Relaxed point defects in Li2CdSiS4 (P-421m)

Each is one defect in a periodic cell, named by the atoms that it adds and removes. Nearby atoms may have rearranged, and its site needn't be the most stable one. Unless it was free, the lattice is the bulk crystal's, which may come from another functional.

Ag in place of one Cd atom (AgCd7Li16S32Si8, charge -1), relaxed in r2SCAN:
64
Lattice="-11.3784 0 0 0 -11.3784 0 -5.6892 -5.6892 10.3879" pbc="T T T"
Ag -11.372 -11.376 -0.001
Cd -2.795 -8.577 0.029
Cd -11.373 -5.688 0.009
Cd -8.567 -2.796 0.027
S -6.966 -9.805 1.498
S -1.243 -9.814 1.533
S -10.093 -7.263 1.512
S -4.409 -7.268 1.499
S -6.956 -4.108 1.499
S -1.273 -4.114 1.512
S -10.124 -1.566 1.527
S -4.403 -1.576 1.497
Si -5.685 -8.54 2.742
Si -5.683 -2.837 2.746
Li -8.599 -11.391 2.811
Li -2.783 -11.372 2.805
Si -11.394 -8.537 2.753
Li -8.532 -5.692 2.838
Li -2.837 -5.683 2.839
Si -11.351 -2.839 2.753
S -6.937 -12.96 3.836
S -4.434 -9.793 3.839
S -12.621 -12.993 3.877
S -10.127 -9.759 3.882
S -12.623 -7.263 3.861
S -6.926 -7.289 3.853
S -10.124 -4.114 3.862
S -4.44 -4.088 3.856
Li -14.221 -14.215 5.208
Li -11.385 -11.373 5.179
Li -5.696 -11.372 5.19
Li -8.533 -8.516 5.207
Li -2.839 -8.522 5.173
Li -11.383 -5.684 5.19
Li -5.695 -5.684 5.202
Li -8.538 -2.835 5.175
S -9.779 -12.616 6.527
S -4.105 -12.622 6.545
S -12.979 -10.128 6.527
S -7.274 -10.12 6.545
S -9.804 -6.932 6.521
S -4.072 -6.929 6.502
S -12.952 -4.432 6.52
S -7.306 -4.436 6.503
Li -11.374 -14.219 7.541
Li -11.383 -8.524 7.539
Li -5.677 -14.276 7.566
Si -14.231 -11.368 7.64
Si -8.53 -11.372 7.638
Li -5.701 -8.462 7.567
Si -14.228 -5.661 7.628
Si -8.531 -5.703 7.631
S -15.503 -15.812 8.849
S -9.803 -15.781 8.872
S -7.264 -12.651 8.884
S -12.959 -12.644 8.884
S -15.494 -10.089 8.885
S -9.8 -10.098 8.883
S -12.952 -6.96 8.87
S -7.251 -6.929 8.852
Cd -14.263 -14.262 10.353
Cd -11.374 -11.379 10.386
Cd -8.481 -8.49 10.352
Cd -11.374 -5.688 10.374

Ag in place of one Cd atom (AgCd7Li16S32Si8, charge +1), relaxed in r2SCAN:
64
Lattice="-11.3784 0 0 0 -11.3784 0 -5.6892 -5.6892 10.3879" pbc="T T T"
Cd -5.635 -11.323 0.046
Cd -2.803 -8.555 0.011
Cd -5.688 -5.716 0.033
S -6.972 -9.799 1.524
S -1.229 -9.789 1.507
S -10.084 -7.269 1.527
S -4.417 -7.29 1.508
S -1.35 -4.246 1.498
S -7.019 -4.1 1.507
S -4.383 -1.585 1.503
S -10.579 -1.366 1.933
Li -2.924 -11.19 2.652
Si -11.352 -3.228 2.721
Si -5.696 -2.821 2.73
Si -11.401 -8.523 2.763
Si -5.693 -8.535 2.768
Li -8.507 -5.806 2.826
Li -2.924 -5.813 2.885
Li -8.456 -11.234 2.964
S -12.155 -12.719 3.386
S -6.955 -12.971 3.835
S -4.457 -4.106 3.806
S -4.451 -9.794 3.868
S -10.128 -9.735 3.901
S -12.639 -7.277 3.879
S -6.918 -7.284 3.885
S -10.095 -4.258 3.928
Li -8.515 -14.213 5.216
Li -5.733 -11.363 5.184
Li -8.525 -8.498 5.219
Li -2.845 -8.535 5.174
Li -5.697 -5.684 5.211
Li -11.278 -11.239 5.343
Li -11.414 -5.789 5.272
Li -3.152 -3.038 5.454
S -9.799 -12.651 6.542
S -4.139 -12.598 6.522
S -7.311 -10.135 6.526
S -9.772 -6.946 6.543
S -4.042 -6.916 6.486
S -12.922 -4.388 6.5
S -7.29 -4.444 6.511
S -13 -10.112 6.564
Li -11.315 -8.525 7.513
Li -5.742 -8.436 7.484
Li -5.726 -14.275 7.59
Li -11.356 -14.224 7.631
Si -14.253 -11.382 7.639
Si -8.548 -11.384 7.635
Si -8.506 -5.708 7.645
Si -14.214 -5.632 7.59
S -15.481 -15.803 8.832
S -12.854 -6.856 8.822
S -9.782 -15.789 8.881
S -7.271 -12.668 8.855
S -12.994 -12.63 8.902
S -15.568 -10.091 8.854
S -9.824 -10.124 8.893
S -7.216 -6.944 8.86
Cd -13.893 -8.705 10.008
Ag -5.664 -17 10.324
Cd -8.51 -8.485 10.294
Cd -14.26 -14.274 10.369
Cd -5.676 -11.481 10.367

Ag in place of one Cd atom (AgCd7Li16S32Si8, charge +3), relaxed in r2SCAN:
64
Lattice="-11.3784 0 0 0 -11.3784 0 -5.6892 -5.6892 10.3879" pbc="T T T"
Cd -5.622 -11.336 0.021
Cd -2.762 -8.52 0.01
Cd -11.361 -5.789 0.018
Cd -5.666 -5.76 -0.001
S -6.948 -9.786 1.481
S -1.137 -9.738 1.53
S -4.376 -7.293 1.504
S -1.413 -4.268 1.505
S -6.965 -4.132 1.483
S -4.359 -1.579 1.478
S -10.03 -7.245 1.553
S -10.816 -1.302 1.931
Li -2.983 -11.221 2.684
Si -5.677 -8.533 2.736
Si -11.462 -3.235 2.736
Si -5.671 -2.834 2.699
Si -11.298 -8.482 2.81
Li -8.454 -5.715 2.819
Li -2.935 -5.828 2.92
Li -8.318 -11.16 2.991
S -12.246 -12.723 3.467
S -6.954 -12.993 3.79
S -6.91 -7.282 3.845
S -4.428 -4.102 3.786
S -10.077 -9.76 3.918
S -4.453 -9.78 3.875
S -12.587 -7.292 3.927
S -10.126 -4.192 3.909
Li -5.734 -11.392 5.141
Li -8.524 -14.175 5.194
Li -14.198 -8.573 5.191
Li -8.477 -8.478 5.203
Li -5.691 -5.674 5.151
Li -11.351 -5.745 5.346
Li -11.27 -11.192 5.43
Li -3.198 -3.058 5.469
S -4.065 -6.934 6.442
S -7.28 -4.432 6.449
S -4.13 -12.586 6.492
S -7.329 -10.172 6.474
S -9.808 -12.672 6.565
S -13.001 -10.1 6.624
S -9.712 -7.003 6.635
S -13.002 -4.386 6.596
Li -5.661 -8.573 7.365
Li -5.808 -14.158 7.488
Si -8.556 -11.389 7.636
Li -11.357 -8.514 7.593
Si -14.295 -5.685 7.618
Si -8.449 -5.67 7.628
Li -11.338 -14.23 7.679
Si -14.261 -11.397 7.657
S -15.632 -15.769 8.791
S -7.106 -7.02 8.755
S -9.698 -15.813 8.91
S -13.01 -12.672 8.902
S -7.251 -12.643 8.852
S -15.589 -10.116 8.862
S -9.816 -10.117 8.881
S -12.952 -6.84 8.891
Cd -13.89 -8.778 10.018
Ag -5.808 -16.993 10.272
Cd -8.502 -8.484 10.271
Cd -14.288 -14.295 10.364

Ag in place of one Cd atom (AgCd7Li16S32Si8, charge +2, atomic moments summing to 0.7 μB), relaxed in r2SCAN:
64
Lattice="-11.3784 0 0 0 -11.3784 0 -5.6892 -5.6892 10.3879" pbc="T T T"
Cd -5.632 -11.329 0.037
Cd -2.782 -8.533 0.013
Cd -5.675 -5.738 0.012
S -6.963 -9.797 1.506
S -1.164 -9.76 1.509
S -10.062 -7.25 1.547
S -4.401 -7.294 1.505
S -1.387 -4.257 1.506
S -6.99 -4.121 1.495
S -4.37 -1.58 1.49
S -10.716 -1.332 1.931
Li -2.945 -11.203 2.662
Si -11.416 -3.233 2.736
Si -5.685 -2.828 2.712
Si -11.347 -8.498 2.798
Si -5.687 -8.535 2.756
Li -8.48 -5.765 2.823
Li -2.936 -5.822 2.899
Li -8.394 -11.198 2.984
S -12.204 -12.72 3.438
S -6.956 -12.983 3.81
S -4.445 -4.108 3.793
S -4.448 -9.792 3.864
S -10.105 -9.746 3.918
S -12.621 -7.283 3.905
S -6.915 -7.283 3.867
S -10.111 -4.223 3.921
Li -8.515 -14.191 5.211
Li -5.731 -11.377 5.16
Li -2.84 -8.559 5.186
Li -8.496 -8.493 5.211
Li -5.696 -5.68 5.176
Li -11.387 -5.765 5.31
Li -11.274 -11.219 5.391
Li -3.185 -3.047 5.457
S -4.138 -12.592 6.505
S -7.316 -10.154 6.498
S -4.064 -6.928 6.469
S -7.274 -4.431 6.486
S -9.804 -12.662 6.557
S -12.999 -10.105 6.595
S -9.735 -6.965 6.587
S -12.971 -4.382 6.553
Li -5.698 -8.527 7.417
Li -5.769 -14.194 7.54
Li -11.33 -8.521 7.544
Si -14.258 -11.391 7.643
Si -8.549 -11.385 7.63
Si -14.259 -5.665 7.599
Si -8.469 -5.682 7.635
Li -11.341 -14.225 7.662
S -15.562 -15.776 8.806
S -7.149 -6.998 8.794
S -9.733 -15.805 8.901
S -13.006 -12.652 8.902
S -7.262 -12.652 8.859
S -15.573 -10.104 8.859
S -9.817 -10.118 8.884
S -12.904 -6.846 8.851
Cd -13.875 -8.751 10.004
Cd -8.509 -8.486 10.288
Ag -5.729 -5.63 10.277
Cd -14.273 -14.274 10.382
Cd -17.053 -11.474 10.385
